Relaxed structures from a DFT study of a Si dangling bond (backed by two Si and one Ge, a centre of the Pb family) near the interface of SiO2 on Si0.75Ge0.25(001) strained to Si

They can include metastable forms and reference structures, such as a clean host or a free molecule. Learned potentials proposed many of the starting structures, and made any amorphous part.

A reaction's end (Ge20H7O70Si113, net moment 1 μB), relaxed in r2SCAN:
210
Lattice="10.8886 0 0 0 10.8886 0 0.5327 0.1803 30.2467" pbc="T T T"
O 2.827 8.206 0.146
O 8.34 2.717 0.246
Si 4.419 4.121 0.645
Si 1.671 7.112 0.6
Si 3.946 9.328 0.633
Si 1.296 1.293 0.714
Si 7.265 1.575 0.769
Si 9.453 3.787 0.841
Si 7.468 7.387 0.765
Si 9.156 9.111 0.755
Si 2.828 5.425 1.847
Si 5.593 8.214 1.942
Si 2.839 0.048 1.972
Si 8.335 5.532 1.971
Si 0.111 8.212 1.971
Si 5.698 2.777 2.059
Si 8.308 10.858 2.099
Si 0.06 2.618 2.179
Si 4.228 1.412 3.325
Si 1.518 4.08 3.316
Si 4.219 6.787 3.259
Si 1.486 9.563 3.346
Si 7.015 4.16 3.401
Si 9.715 6.814 3.377
Si 6.867 9.559 3.407
Si 9.628 1.289 3.523
Si 2.892 2.77 4.704
Ge 5.548 5.458 4.744
Si 2.885 8.18 4.651
Si 8.313 8.196 4.704
Si 8.325 2.765 4.779
Ge 0.153 5.416 4.758
Ge 0.141 10.831 4.843
Ge 5.521 10.916 4.786
Ge 1.55 6.841 6.127
Ge 6.964 6.852 6.146
Si 4.168 9.504 6.138
Ge 1.541 1.407 6.153
Ge 6.944 1.417 6.173
Si 4.204 4.086 6.152
Si 9.676 4.065 6.178
Si 9.623 9.484 6.186
Si 5.557 2.764 7.543
Si 2.881 5.448 7.535
Si 8.319 5.434 7.518
Si 5.555 8.201 7.526
Si 11.013 8.159 7.523
Si 2.865 10.875 7.528
Si 8.305 10.888 7.539
Si 0.137 2.732 7.553
Si 4.204 1.383 8.869
Si 9.647 1.378 8.905
Si 1.525 4.073 8.888
Si 6.965 4.084 8.889
Si 4.213 6.835 8.901
Si 9.664 6.8 8.877
Si 1.494 9.515 8.873
Si 6.932 9.539 8.891
Si 8.306 8.166 10.209
Si 2.889 2.736 10.252
Si 8.311 2.748 10.274
Ge 5.578 5.433 10.273
Ge 11.014 5.407 10.262
Si 2.859 8.203 10.256
Ge 5.546 10.916 10.27
Ge 11 10.855 10.273
Si 9.61 9.47 11.633
Ge 1.535 1.372 11.66
Ge 6.923 1.421 11.712
Si 4.225 4.056 11.672
Si 9.659 4.066 11.687
Ge 1.531 6.796 11.667
Ge 6.982 6.831 11.68
Si 4.168 9.571 11.662
Si 11.041 2.727 13.021
Si 2.925 5.412 13.041
Si 10.933 8.102 12.988
Si 5.553 8.239 12.969
Si 8.272 10.819 12.985
Si 5.528 2.781 13.142
Si 8.334 5.422 13.076
Si 2.861 10.898 13.107
Si 9.642 1.303 14.261
Si 4.279 6.868 14.337
Si 1.419 9.434 14.288
Si 1.558 4.054 14.379
Si 6.9 9.515 14.388
Si 4.169 1.423 14.531
Si 6.966 4.129 14.479
Si 9.638 6.803 14.473
Si 10.863 10.697 15.575
Si 8.348 2.638 15.674
Si 2.779 8.111 15.652
Ge 11.088 5.414 15.778
Ge 5.754 5.721 15.824
Si 8.248 8.194 15.783
Ge 5.6 10.92 15.849
Si 3.016 2.979 15.909
O 1.079 0.726 16.474
Si 10.036 3.638 16.924
Si 4.059 9.497 16.978
Si 7.294 1.15 17.143
Si 4.197 4.594 17.068
Si 1.799 6.551 17.115
Si 9.376 9.72 17.074
H 2.083 10.982 17.182
Si 0.75 2.045 17.44
O 2.294 2.578 17.418
Ge 6.934 7.146 17.485
O 8.355 10.888 17.649
O 3.013 5.587 17.652
O 2.865 10.562 17.797
O 5.003 3.953 18.333
H 9.675 3.963 18.319
H 3.207 0.378 18.37
O 1.096 7.209 18.43
O 9.981 8.954 18.399
O 6.784 1.989 18.451
Si 5.36 8.533 18.62
O 11.177 1.319 18.808
Si 6.31 3.398 19.097
O 7.545 4.457 19.137
O 9.582 6.406 19.187
Si 10.619 7.665 19.157
Si 8.001 6.013 19.376
O 5.883 9.873 19.441
O 4.752 7.532 19.772
Si 10.877 1.283 20.391
O 5.826 3.124 20.6
O 11.027 8.147 20.646
O 9.287 1.212 20.731
Si 5.607 10.43 20.946
O 0.66 10.797 20.949
O 4.609 0.814 20.965
O 0.628 2.628 20.979
O 7.728 6.319 20.961
O 3.229 2.989 21.226
Si 4.552 7.683 21.381
Si 4.691 2.367 21.456
Si 10.9 9.452 21.593
O 7 10.922 21.569
O 1.571 4.988 21.664
O 3.028 7.281 21.725
Si 8.56 0.264 21.843
Si 1.771 3.372 21.835
O 4.9 9.224 21.772
O 9.314 9.72 21.825
O 5.522 6.705 22.211
Si 7.013 6.117 22.41
Si 2.32 6.098 22.573
O 6.967 4.556 22.858
O 5.19 2.53 22.987
O 0.753 9.189 22.992
O 8.729 0.95 23.284
O 1.563 2.84 23.34
O 3.47 5.272 23.356
O 7.722 6.966 23.592
O 1.336 6.732 23.676
Si 6.19 3.502 23.827
H 2.001 3.266 24.085
Si 0.654 8.105 24.186
O 10.012 7.785 24.499
Si 8.085 1.21 24.738
O 7.197 2.561 24.663
O 5.33 4.362 24.893
Si 3.917 5.133 24.896
Si 8.582 7.23 24.941
O 7.181 10.806 25.153
O 2.74 4.22 25.547
O 1.367 8.682 25.493
O 4.051 6.586 25.568
O 8.737 5.823 25.742
O 9.319 1.456 25.75
O 7.935 8.366 25.905
O 5.423 8.849 25.964
H 2.854 10.629 26.114
Si 6.874 9.566 26.165
O 0.757 2.706 26.4
Si 4.533 7.678 26.668
Si 2.147 9.472 26.671
Si 10.152 2.252 26.881
Si 2.034 3.582 26.859
O 9.35 3.626 27.217
Si 8.974 5.208 27.225
O 3.228 8.409 27.289
O 3.125 2.636 27.576
O 5.29 4.178 27.652
O 6.932 10.2 27.658
O 1.636 4.807 27.821
O 5.394 6.857 27.776
O 1.084 9.988 27.775
O 10.19 6.048 27.919
O 5.384 1.47 27.967
O 7.603 5.392 28.049
O 10.337 1.207 28.109
Si 4.577 2.841 28.255
Si 6.023 5.468 28.339
Si 6.16 0.256 28.728
Si 0.584 5.556 28.793
Si 11.02 10.791 28.809
O 9.92 9.764 29.418
O 1.384 6.761 29.511
O 5.104 10.219 29.534
H 7.72 7.335 29.576
O 7.23 0.957 29.705
O 4.432 3.135 29.841
O 10.917 4.477 29.847
O 5.778 5.379 29.942
H 2.355 2.422 29.976
O 0.969 0.368 30.102

A reaction's end (Ge20H7O70Si113, net moment 1 μB), relaxed in r2SCAN:
210
Lattice="10.8886 0 0 0 10.8886 0 0.5327 0.1803 30.2467" pbc="T T T"
O 8.347 2.709 0.242
O 2.833 8.189 0.155
Si 4.411 4.109 0.637
Si 1.673 7.097 0.594
Si 3.943 9.316 0.641
Si 1.298 1.267 0.706
Si 7.468 7.374 0.749
Si 9.154 9.099 0.74
Si 7.266 1.569 0.756
Si 9.465 3.776 0.828
Si 2.829 5.412 1.844
Si 5.6 8.199 1.935
Si 2.84 0.035 1.973
Si 5.702 2.769 2.045
Si 8.342 5.522 1.953
Si 0.112 8.203 1.956
Si 8.309 10.849 2.084
Si 0.071 2.606 2.168
Si 4.227 6.771 3.25
Si 4.242 1.396 3.31
Si 1.525 4.064 3.311
Si 1.486 9.549 3.338
Si 7.022 4.15 3.383
Si 9.723 6.801 3.36
Si 6.875 9.547 3.396
Si 9.637 1.273 3.506
Si 2.894 8.169 4.639
Si 2.91 2.752 4.691
Ge 0.164 5.41 4.743
Ge 5.561 5.445 4.732
Si 8.325 8.184 4.693
Si 8.336 2.755 4.76
Ge 0.148 10.821 4.834
Ge 5.534 10.908 4.773
Ge 1.561 1.391 6.133
Si 4.224 4.065 6.136
Ge 1.563 6.83 6.111
Ge 6.978 6.836 6.129
Si 4.183 9.495 6.12
Ge 6.959 1.406 6.154
Si 9.689 4.057 6.157
Si 9.637 9.47 6.175
Si 0.168 2.731 7.522
Si 5.586 2.751 7.534
Si 2.898 5.434 7.508
Si 8.339 5.428 7.506
Si 0.145 8.147 7.515
Si 5.577 8.192 7.503
Si 2.879 10.863 7.517
Si 8.322 10.885 7.52
Si 4.221 1.374 8.852
Si 9.693 1.367 8.864
Si 1.533 4.083 8.873
Si 6.995 4.076 8.883
Si 4.242 6.808 8.863
Si 9.685 6.788 8.872
Si 1.515 9.497 8.872
Si 6.948 9.536 8.869
Si 2.902 2.742 10.225
Si 8.388 2.748 10.247
Si 2.886 8.15 10.236
Si 8.328 8.168 10.198
Ge 5.61 5.438 10.258
Ge 11.041 5.42 10.282
Ge 5.566 10.905 10.253
Ge 11.028 10.86 10.257
Ge 1.556 1.38 11.634
Ge 6.99 1.41 11.635
Si 4.23 4.075 11.636
Si 4.201 9.513 11.618
Si 9.64 9.477 11.617
Si 9.709 4.063 11.713
Ge 1.557 6.792 11.709
Ge 7.011 6.831 11.668
Si 5.608 2.796 13.017
Si 5.589 8.221 12.981
Si 10.985 8.159 13.019
Si 8.278 10.814 12.97
Si 2.882 10.861 13.015
Si 11.105 2.715 13.063
Si 2.951 5.393 13.095
Si 8.368 5.449 13.081
Si 4.376 1.272 14.23
Si 9.643 1.301 14.238
Si 1.448 9.523 14.345
Si 6.941 4.158 14.428
Si 4.287 6.886 14.366
Si 6.929 9.505 14.407
Si 1.64 3.998 14.483
Si 9.696 6.827 14.478
Si 8.311 2.669 15.584
Si 2.833 8.196 15.671
Si 10.922 10.842 15.664
Ge 11.143 5.437 15.789
Si 8.306 8.213 15.815
Ge 5.591 10.897 15.835
Ge 5.747 5.712 15.85
H 3.488 1.818 16.204
Si 2.814 3.12 16.408
O 0.991 1.039 16.489
Si 9.879 3.757 16.872
Si 7.248 1.227 17.075
Si 1.804 6.681 17.129
Si 3.977 9.63 17.102
Si 9.38 9.811 17.114
Si 4.191 4.738 17.255
H 2.279 0.19 17.446
Ge 6.946 7.169 17.505
Si 0.489 2.171 17.578
O 8.307 10.969 17.604
O 3.07 5.838 17.748
O 1.88 2.985 17.794
O 2.947 10.588 17.953
H 9.362 4.22 18.162
O 6.729 2.137 18.33
O 1.03 7.349 18.388
O 5.029 4.205 18.543
O 9.891 9.047 18.477
Si 5.356 8.584 18.636
O 10.851 1.292 18.819
Si 6.314 3.457 19.172
O 9.574 6.472 19.23
Si 10.58 7.753 19.185
O 7.561 4.49 19.313
Si 8.001 6.061 19.441
O 5.92 9.872 19.515
O 4.765 7.537 19.764
Si 10.765 1.297 20.426
O 5.85 2.998 20.631
O 11.022 8.191 20.675
O 9.197 1.246 20.858
O 0.603 2.642 20.906
O 7.736 6.419 21.018
Si 5.575 10.401 21.018
O 0.593 10.842 20.988
O 4.562 0.763 21.096
O 3.226 2.993 21.221
Si 4.526 7.651 21.367
Si 4.663 2.329 21.492
O 1.539 4.975 21.636
Si 10.874 9.485 21.632
O 2.995 7.254 21.688
O 6.949 10.889 21.696
Si 1.747 3.358 21.785
O 4.876 9.171 21.814
Si 8.509 0.247 21.94
O 9.285 9.716 21.883
O 5.471 6.645 22.199
Si 6.981 6.13 22.43
Si 2.28 6.087 22.546
O 6.973 4.558 22.855
O 5.145 2.566 23.025
O 0.743 9.218 23.026
O 1.511 2.815 23.287
O 8.715 0.916 23.384
O 3.42 5.268 23.353
O 1.291 6.729 23.641
O 7.63 6.977 23.649
Si 6.173 3.527 23.833
H 1.986 3.209 24.026
Si 0.618 8.094 24.178
O 9.966 7.782 24.462
O 7.165 2.583 24.691
Si 8.031 1.221 24.802
O 5.327 4.422 24.887
Si 3.885 5.137 24.883
Si 8.548 7.242 24.953
O 7.104 10.831 25.209
O 2.739 4.184 25.535
O 1.311 8.617 25.523
O 3.98 6.586 25.577
O 9.246 1.455 25.842
O 8.733 5.841 25.762
O 7.929 8.386 25.928
O 5.401 8.828 25.971
H 2.802 10.596 26.046
Si 6.84 9.559 26.185
O 0.73 2.693 26.398
Si 4.493 7.669 26.668
Si 2.11 9.454 26.652
Si 2.012 3.571 26.841
Si 10.13 2.262 26.918
Si 8.959 5.225 27.243
O 9.353 3.649 27.255
O 3.204 8.422 27.299
O 3.093 2.633 27.588
O 5.273 4.162 27.652
O 6.902 10.168 27.69
O 1.606 4.813 27.782
O 5.351 6.841 27.775
O 1.07 10.006 27.763
O 5.358 1.457 27.967
O 10.163 6.068 27.96
O 7.577 5.398 28.053
O 10.345 1.234 28.159
Si 4.552 2.83 28.252
Si 5.996 5.46 28.33
Si 6.14 0.252 28.733
Si 0.579 5.553 28.783
Si 11.014 10.79 28.813
O 9.91 9.756 29.407
O 1.395 6.746 29.505
H 7.715 7.326 29.56
O 5.085 10.23 29.555
O 7.219 0.962 29.696
O 4.415 3.122 29.842
O 10.941 4.461 29.844
O 5.759 5.372 29.938
H 2.348 2.378 29.95
O 0.964 0.324 30.126

A reaction's end (Ge20H7O70Si113, net moment 1 μB), relaxed in r2SCAN:
210
Lattice="10.8886 0 0 0 10.8886 0 0.5327 0.1803 30.2467" pbc="T T T"
O 8.349 2.708 0.241
O 2.835 8.189 0.154
Si 4.41 4.109 0.634
Si 1.676 7.097 0.596
Si 3.946 9.315 0.641
Si 1.298 1.265 0.704
Si 9.155 9.097 0.743
Si 7.268 1.568 0.755
Si 9.466 3.774 0.832
Si 7.468 7.373 0.751
Si 2.83 5.412 1.846
Si 5.602 8.2 1.937
Si 2.842 0.035 1.973
Si 5.702 2.769 2.042
Si 8.343 5.521 1.956
Si 0.114 8.203 1.958
Si 8.309 10.849 2.084
Si 0.072 2.603 2.17
Si 4.242 1.398 3.31
Si 1.525 4.064 3.313
Si 4.227 6.772 3.253
Si 1.487 9.551 3.34
Si 7.021 4.149 3.384
Si 9.724 6.802 3.362
Si 6.876 9.547 3.399
Si 9.636 1.273 3.508
Si 2.895 8.171 4.642
Si 2.911 2.753 4.693
Ge 0.165 5.41 4.746
Ge 5.562 5.446 4.734
Si 8.326 8.185 4.695
Si 8.336 2.756 4.763
Ge 0.148 10.822 4.835
Ge 5.534 10.91 4.775
Ge 1.559 1.393 6.134
Si 4.224 4.067 6.139
Ge 1.564 6.831 6.114
Ge 6.979 6.838 6.131
Si 4.183 9.499 6.124
Ge 6.959 1.408 6.157
Si 9.689 4.059 6.16
Si 9.639 9.471 6.178
Si 0.169 2.735 7.527
Si 5.586 2.754 7.538
Si 2.9 5.437 7.512
Si 8.339 5.431 7.509
Si 0.146 8.149 7.52
Si 5.578 8.195 7.506
Si 2.877 10.867 7.52
Si 8.324 10.887 7.523
Si 4.217 1.38 8.854
Si 9.693 1.371 8.868
Si 1.534 4.087 8.878
Si 6.995 4.079 8.888
Si 4.243 6.812 8.868
Si 9.685 6.791 8.877
Si 1.515 9.499 8.877
Si 6.949 9.539 8.872
Si 2.904 2.75 10.234
Si 2.888 8.154 10.242
Si 8.329 8.171 10.203
Ge 5.561 10.908 10.249
Si 8.389 2.752 10.251
Ge 5.611 5.443 10.264
Ge 11.043 5.424 10.287
Ge 11.028 10.864 10.262
Ge 1.557 1.384 11.639
Ge 6.98 1.416 11.629
Si 4.23 4.087 11.649
Si 4.204 9.518 11.624
Si 9.638 9.482 11.623
Si 9.712 4.065 11.717
Ge 1.558 6.798 11.716
Ge 7.012 6.835 11.676
Si 5.612 2.802 13.024
Si 5.589 8.226 12.99
Si 10.992 8.171 13.026
Si 8.259 10.818 12.962
Si 2.886 10.868 13.02
Si 11.102 2.713 13.07
Si 2.949 5.404 13.113
Si 8.374 5.454 13.085
Si 4.373 1.284 14.241
Si 9.627 1.292 14.225
Si 6.952 4.159 14.433
Si 4.286 6.904 14.387
Si 1.452 9.538 14.356
Si 6.929 9.508 14.417
Si 1.646 3.99 14.492
Si 9.706 6.832 14.478
Si 8.332 2.679 15.592
Si 2.827 8.221 15.697
Si 10.93 10.87 15.658
Ge 11.149 5.438 15.791
Si 8.328 8.227 15.818
Ge 5.594 10.909 15.846
Ge 5.754 5.714 15.852
H 3.5 1.795 16.224
O 0.934 1.163 16.378
Si 2.824 3.096 16.411
Si 9.887 3.776 16.9
Si 7.266 1.233 17.077
Si 1.808 6.679 17.135
Si 3.99 9.638 17.127
Si 9.408 9.827 17.121
Si 4.196 4.729 17.248
Ge 6.978 7.156 17.5
Si 0.505 2.181 17.575
O 8.32 10.973 17.612
O 3.077 5.833 17.743
O 1.906 2.977 17.81
O 2.896 10.582 17.944
H 9.32 4.28 18.147
O 6.737 2.135 18.339
O 1.039 7.336 18.405
O 5.037 4.204 18.54
O 9.902 9.046 18.483
Si 5.388 8.56 18.624
H 3.206 0.163 18.726
O 10.884 1.259 18.798
Si 6.32 3.459 19.173
Si 10.591 7.754 19.194
O 7.565 4.489 19.337
O 9.583 6.475 19.259
Si 8.011 6.06 19.453
O 5.938 9.862 19.505
O 4.79 7.528 19.764
Si 10.771 1.293 20.402
O 5.845 2.998 20.629
O 11.038 8.2 20.682
O 9.203 1.246 20.834
O 0.601 2.646 20.877
O 4.561 0.754 21.029
O 7.732 6.419 21.029
Si 5.594 10.394 21.004
O 0.604 10.85 20.992
O 3.216 2.966 21.211
Si 4.537 7.65 21.364
Si 4.661 2.317 21.477
O 1.551 4.979 21.608
Si 10.879 9.492 21.635
O 3.003 7.261 21.678
O 6.951 10.908 21.69
Si 1.739 3.361 21.765
O 4.886 9.175 21.805
Si 8.516 0.258 21.928
O 9.287 9.725 21.873
O 5.47 6.648 22.212
Si 6.977 6.12 22.437
Si 2.281 6.09 22.527
O 6.955 4.544 22.85
O 5.142 2.53 23.012
O 0.738 9.229 23.035
O 1.488 2.828 23.268
O 3.413 5.266 23.34
O 8.722 0.928 23.371
O 1.284 6.731 23.616
O 7.627 6.958 23.66
Si 6.16 3.505 23.824
H 1.951 3.226 24.013
Si 0.615 8.09 24.173
O 9.963 7.776 24.455
O 7.155 2.569 24.684
Si 8.036 1.215 24.793
O 5.305 4.392 24.876
Si 3.875 5.131 24.872
Si 8.551 7.231 24.958
O 7.121 10.816 25.195
O 2.718 4.192 25.525
O 1.312 8.598 25.522
O 3.99 6.58 25.564
O 9.248 1.456 25.834
O 8.743 5.832 25.766
O 7.933 8.375 25.934
O 5.406 8.824 25.962
H 2.795 10.585 26.037
Si 6.846 9.553 26.181
O 0.729 2.689 26.397
Si 2.109 9.441 26.648
Si 4.499 7.663 26.658
Si 2.01 3.571 26.838
Si 10.131 2.256 26.917
Si 8.965 5.219 27.248
O 9.355 3.642 27.261
O 3.209 8.413 27.29
O 3.1 2.634 27.573
O 5.28 4.16 27.647
O 6.903 10.17 27.682
O 1.609 4.808 27.787
O 5.358 6.838 27.766
O 1.07 9.993 27.761
O 5.358 1.456 27.967
O 10.168 6.063 27.963
O 7.582 5.396 28.055
O 10.346 1.222 28.152
Si 4.555 2.83 28.247
Si 6 5.458 28.328
Si 6.143 0.251 28.731
Si 0.583 5.55 28.788
Si 11.017 10.781 28.811
O 9.912 9.751 29.408
O 1.4 6.745 29.506
H 7.716 7.326 29.563
O 5.09 10.226 29.554
O 7.223 0.961 29.692
O 4.412 3.127 29.835
O 10.945 4.46 29.849
H 2.346 2.378 29.948
O 5.757 5.373 29.935
O 0.97 0.321 30.12

A reaction's end (Ge20H7O70Si113, net moment 1 μB), relaxed in r2SCAN:
210
Lattice="10.8886 0 0 0 10.8886 0 0.5327 0.1803 30.2467" pbc="T T T"
O 8.338 2.713 0.245
O 2.826 8.199 0.151
Si 4.413 4.12 0.628
Si 1.668 7.104 0.593
Si 3.947 9.322 0.628
Si 1.291 1.284 0.704
Si 9.153 9.107 0.742
Si 7.259 1.569 0.756
Si 9.453 3.782 0.835
Si 7.463 7.381 0.754
Si 2.825 5.419 1.843
Si 5.593 8.207 1.939
Si 2.836 0.045 1.965
Si 5.693 2.775 2.045
Si 8.332 5.528 1.963
Si 0.107 8.207 1.961
Si 8.302 10.853 2.09
Si 0.058 2.61 2.176
Si 4.226 1.409 3.319
Si 1.513 4.074 3.314
Si 4.216 6.779 3.256
Si 1.481 9.558 3.337
Si 7.01 4.154 3.392
Si 9.711 6.811 3.371
Si 6.864 9.555 3.404
Si 9.623 1.28 3.516
Si 2.882 8.178 4.648
Si 2.888 2.765 4.707
Ge 5.546 5.45 4.74
Si 8.309 8.192 4.707
Ge 5.519 0.028 4.783
Si 8.322 2.761 4.775
Ge 0.151 5.416 4.755
Ge 0.137 10.823 4.837
Ge 1.532 1.399 6.147
Ge 1.547 6.841 6.123
Ge 6.958 6.843 6.142
Si 4.166 9.506 6.135
Ge 6.941 1.415 6.171
Si 4.203 4.083 6.154
Si 9.674 4.065 6.174
Si 9.623 9.48 6.189
Si 5.56 2.762 7.549
Si 8.316 5.434 7.521
Si 2.88 5.455 7.534
Si 5.556 8.2 7.521
Si 11.017 8.156 7.531
Si 2.859 10.878 7.53
Si 8.305 10.893 7.54
Si 0.139 2.731 7.551
Si 4.199 1.386 8.874
Si 9.648 1.379 8.912
Si 1.525 4.077 8.886
Si 6.961 4.088 8.902
Si 4.217 6.838 8.905
Si 9.666 6.792 8.883
Si 1.49 9.519 8.886
Si 6.93 9.539 8.886
Si 8.307 8.168 10.215
Si 2.894 2.754 10.265
Si 8.313 2.752 10.297
Ge 5.582 5.445 10.289
Ge 11.014 5.397 10.277
Si 2.863 8.205 10.275
Ge 5.546 10.914 10.268
Ge 11.006 10.87 10.288
Si 9.605 9.485 11.636
Ge 1.536 1.395 11.666
Ge 6.909 1.42 11.71
Si 4.229 4.078 11.698
Si 9.668 4.058 11.724
Ge 1.53 6.787 11.67
Ge 6.987 6.837 11.693
Si 4.183 9.573 11.678
Si 10.95 8.115 12.984
Si 5.567 8.236 12.999
Si 8.247 10.83 12.998
Si 11.04 2.698 13.079
Si 2.924 5.438 13.084
Si 8.341 5.44 13.102
Si 2.876 10.938 13.102
Si 5.552 2.791 13.162
Si 9.628 1.251 14.299
Si 1.462 9.441 14.251
Si 1.552 4.064 14.419
Si 4.286 6.895 14.389
Si 6.888 9.535 14.424
Si 6.993 4.128 14.512
Si 9.66 6.826 14.484
Si 4.186 1.438 14.558
Si 8.399 2.647 15.717
Si 2.823 8.203 15.688
Si 10.979 10.591 15.746
Ge 11.093 5.448 15.804
Si 8.276 8.223 15.801
Ge 5.773 5.727 15.852
Ge 5.575 10.917 15.891
Si 3.022 2.987 15.96
O 0.965 1.012 16.21
H 0.689 9.526 16.756
Si 10.063 3.69 16.995
Si 7.252 1.195 17.149
Si 4.174 4.643 17.11
Si 1.788 6.643 17.104
Si 3.965 9.645 17.132
Si 9.318 9.768 17.183
Si 0.759 2.052 17.431
O 2.327 2.551 17.462
Ge 6.952 7.169 17.499
O 2.987 5.655 17.646
O 8.275 10.92 17.709
H 2.986 0.692 17.867
O 3.024 10.633 18.053
H 9.617 4.056 18.349
O 6.713 2.054 18.426
O 4.96 4.048 18.406
O 1.042 7.287 18.402
O 9.832 8.975 18.525
Si 5.354 8.555 18.617
O 11.133 1.217 18.723
Si 6.27 3.442 19.127
O 7.518 4.485 19.167
O 9.587 6.406 19.227
Si 10.588 7.694 19.195
Si 8.001 6.031 19.398
O 5.936 9.852 19.463
O 4.785 7.516 19.765
Si 10.894 1.246 20.323
O 5.823 3.126 20.63
O 9.31 1.194 20.712
O 11.04 8.145 20.682
O 0.661 2.619 20.84
O 0.684 10.796 20.946
O 4.641 0.798 21.026
O 7.726 6.344 20.981
Si 5.628 10.414 20.957
O 3.238 2.972 21.253
Si 4.56 7.67 21.369
Si 4.697 2.35 21.484
O 1.571 4.979 21.607
Si 10.932 9.463 21.615
O 7.027 10.897 21.582
O 3.03 7.27 21.701
Si 8.582 0.271 21.844
Si 1.751 3.358 21.769
O 4.92 9.201 21.778
O 9.353 9.737 21.88
O 5.504 6.677 22.218
Si 7.003 6.119 22.42
Si 2.312 6.083 22.531
O 6.984 4.557 22.873
O 5.193 2.536 23.016
O 0.794 9.199 23.013
O 8.724 1.001 23.271
O 1.453 2.84 23.268
O 3.448 5.253 23.334
O 1.321 6.71 23.636
O 7.694 6.975 23.61
Si 6.194 3.513 23.841
H 1.908 3.238 24.018
Si 0.659 8.082 24.171
O 10.009 7.776 24.468
Si 8.082 1.224 24.729
O 7.191 2.577 24.698
O 5.328 4.39 24.892
Si 3.901 5.136 24.87
Si 8.583 7.234 24.935
O 7.186 10.808 25.138
O 2.736 4.215 25.533
O 4.021 6.593 25.547
O 1.356 8.611 25.512
O 8.743 5.829 25.743
O 9.313 1.448 25.753
O 7.956 8.375 25.91
O 5.436 8.838 25.938
Si 6.881 9.566 26.145
H 2.813 10.609 26.06
O 0.754 2.699 26.385
Si 4.534 7.675 26.64
Si 2.137 9.449 26.652
Si 2.03 3.579 26.839
Si 10.151 2.248 26.872
O 9.357 3.626 27.218
Si 8.973 5.205 27.22
O 3.247 8.424 27.283
O 3.115 2.632 27.569
O 5.289 4.164 27.645
O 6.924 10.197 27.643
O 5.391 6.845 27.747
O 1.627 4.798 27.81
O 1.087 9.976 27.767
O 10.181 6.046 27.931
O 5.369 1.459 27.967
O 7.6 5.382 28.047
O 10.346 1.207 28.106
Si 4.567 2.834 28.245
Si 6.017 5.461 28.319
Si 6.157 0.248 28.715
Si 0.583 5.548 28.785
Si 11.023 10.784 28.795
O 9.918 9.761 29.41
O 1.388 6.752 29.505
O 5.11 10.21 29.535
H 7.712 7.33 29.566
O 7.228 0.952 29.693
O 4.421 3.131 29.833
O 10.927 4.472 29.852
O 5.764 5.381 29.926
H 2.346 2.418 29.97
O 0.969 0.353 30.098
